Relaxed surfaces of HfGd4N5 (R-3m)

Miller indices refer to the conventional cell with roughly a = 3.4 Å, c = 42.6 Å. A slab's termination, or an adsorbate's site, needn't be the most stable one. Unless it was free, the lattice is the bulk crystal's, which may come from another functional.

A (1 0 -1 10) slab (40 Gd, 10 Hf and 50 N atoms), relaxed in r2SCAN:
100
Lattice="3.4264 0 0 0 34.6135 0 0 0 25.3852" pbc="T T F"
Gd 1.713 1.409 7.781
N 0 3.164 7.786
Gd 1.713 4.928 7.751
N 0 6.794 7.806
Gd 1.713 8.46 7.823
Gd 1.713 18.716 7.781
N 0 20.471 7.786
Gd 1.713 22.234 7.751
N 0 24.1 7.806
Gd 1.713 25.767 7.823
Gd 1.713 15.236 7.928
N 0 16.893 7.887
Gd 1.713 32.542 7.928
N 0 34.2 7.887
N 0 10.463 7.97
N 0 27.77 7.97
N 0 13.432 8.138
N 0 30.738 8.138
Hf 1.713 11.901 8.192
Hf 1.713 29.208 8.192
N 1.713 1.373 10.148
N 1.713 4.914 10.112
N 1.713 18.68 10.148
N 1.713 22.221 10.112
Gd 0 3.158 10.174
Gd 0 6.651 10.206
N 1.713 8.445 10.171
Gd 0 20.465 10.174
Gd 0 23.958 10.206
N 1.713 25.752 10.171
N 1.713 12.011 10.254
Gd 0 16.976 10.271
N 1.713 29.318 10.254
Gd 0 34.283 10.271
Gd 0 10.105 10.353
Hf 0 13.616 10.381
N 1.713 15.114 10.359
Gd 0 27.412 10.353
Hf 0 30.923 10.381
N 1.713 32.42 10.359
Gd 1.713 1.37 12.635
N 0 3.08 12.639
Gd 1.713 4.881 12.635
N 0 13.714 12.609
Gd 1.713 18.677 12.635
N 0 20.387 12.639
Gd 1.713 22.187 12.635
N 0 31.021 12.609
N 0 6.61 12.693
N 0 10.14 12.746
Hf 1.713 15.263 12.693
N 0 23.917 12.693
N 0 27.447 12.746
Hf 1.713 32.57 12.693
Gd 1.713 8.339 12.75
Gd 1.713 11.85 12.75
N 0 16.812 12.777
Gd 1.713 25.646 12.75
Gd 1.713 29.156 12.75
N 0 34.119 12.777
Gd 0 3.115 15.032
N 1.713 15.413 15.026
Hf 0 16.911 15.004
Gd 0 20.421 15.032
N 1.713 32.72 15.026
Hf 0 34.217 15.004
N 1.713 1.209 15.131
Gd 0 13.551 15.114
N 1.713 18.516 15.131
Gd 0 30.858 15.114
N 1.713 4.775 15.214
Gd 0 6.569 15.179
Gd 0 10.062 15.211
N 1.713 11.847 15.237
N 1.713 22.081 15.214
Gd 0 23.876 15.179
Gd 0 27.369 15.211
N 1.713 29.153 15.237
N 1.713 8.306 15.274
N 1.713 25.613 15.274
Hf 1.713 1.319 17.193
N 0 17.095 17.248
Hf 1.713 18.626 17.193
N 0 34.402 17.248
N 0 2.757 17.415
N 0 20.064 17.415
N 0 13.633 17.498
Gd 1.713 15.291 17.457
N 0 30.94 17.498
Gd 1.713 32.598 17.457
Gd 1.713 4.76 17.562
N 0 6.426 17.58
Gd 1.713 8.292 17.634
N 0 10.056 17.599
Gd 1.713 11.811 17.604
Gd 1.713 22.067 17.562
N 0 23.733 17.58
Gd 1.713 25.599 17.634
N 0 27.363 17.599
Gd 1.713 29.118 17.604

A (10-17) slab (32 Gd, 8 Hf and 40 N atoms, net moment 2.2 μB), relaxed in r2SCAN:
80
Lattice="3.4264 0 0 0 31.5992 0 0 0 26.7859" pbc="T T F"
N 0 5.449 8.005
Hf 1.713 6.552 8.27
N 0 8.261 8.536
Gd 1.713 9.917 8.543
N 0 11.621 8.815
Gd 0 25.565 8.862
Gd 1.713 13.373 8.997
N 1.713 27.09 9.066
Gd 0 28.96 9.248
N 0 15.107 9.348
N 1.713 30.607 9.489
Gd 0 0.775 9.628
Gd 1.713 16.826 9.594
N 1.713 2.515 9.913
Gd 0 4.183 9.874
N 0 18.615 9.987
Gd 1.713 20.254 10.25
N 1.713 6.356 10.35
Hf 0 7.888 10.667
N 0 22.147 10.726
N 1.713 9.387 10.936
Gd 0 11.248 11.141
Hf 1.713 23.516 11.104
N 1.713 12.94 11.34
N 0 25.092 11.291
Gd 1.713 26.891 11.458
N 0 28.608 11.593
Gd 0 14.691 11.671
N 1.713 16.401 11.938
Gd 1.713 30.364 11.868
N 0 0.516 11.991
Gd 1.713 2.246 12.246
Gd 0 18.087 12.321
N 0 4.063 12.46
N 1.713 19.848 12.584
Gd 1.713 5.708 12.67
N 0 7.636 12.891
Gd 0 21.463 13.024
Hf 1.713 9.118 13.23
N 1.713 23.355 13.227
N 0 10.65 13.559
Hf 0 24.887 13.556
Gd 1.713 12.542 13.761
N 1.713 26.369 13.895
Gd 0 28.297 14.116
N 0 14.157 14.202
N 1.713 29.942 14.326
Gd 0 0.16 14.54
Gd 1.713 15.918 14.465
N 1.713 1.89 14.794
N 0 17.604 14.847
Gd 0 3.641 14.918
Gd 1.713 19.314 15.115
N 1.713 5.397 15.192
Gd 0 7.114 15.328
N 0 21.066 15.446
N 1.713 8.913 15.495
Gd 1.713 22.757 15.645
Hf 0 10.489 15.682
N 0 24.618 15.85
N 1.713 11.858 16.06
Hf 1.713 26.117 16.119
N 0 27.649 16.436
Gd 0 13.751 16.536
N 1.713 15.39 16.799
Gd 1.713 29.822 16.912
N 0 31.49 16.873
Gd 1.713 1.631 17.158
Gd 0 17.179 17.191
N 0 3.398 17.296
N 1.713 18.898 17.438
Gd 1.713 5.045 17.538
N 0 6.915 17.72
Gd 0 20.632 17.789
Gd 1.713 8.44 17.924
N 1.713 22.384 17.971
Gd 0 24.088 18.242
N 1.713 25.744 18.25
Hf 0 27.453 18.516
N 1.713 28.556 18.781
